Relaxed crystal structures

RaAg2MnV2O8 (P-3), relaxed in r2SCAN+U:
{"group": "P-3", "cell": {"a": 5.566, "c": 7.419}, "sites": [["Ag", "2d", "1/3", "2/3", 0.3084], ["Ra", "1a", 0, 0, 0], ["Mn", "1b", 0, 0, 0.5], ["V", "2d", "1/3", "2/3", 0.748], ["O", "2d", "1/3", "2/3", 0.9746], ["O", "6g", 0.0837, 0.3385, 0.6769]]}
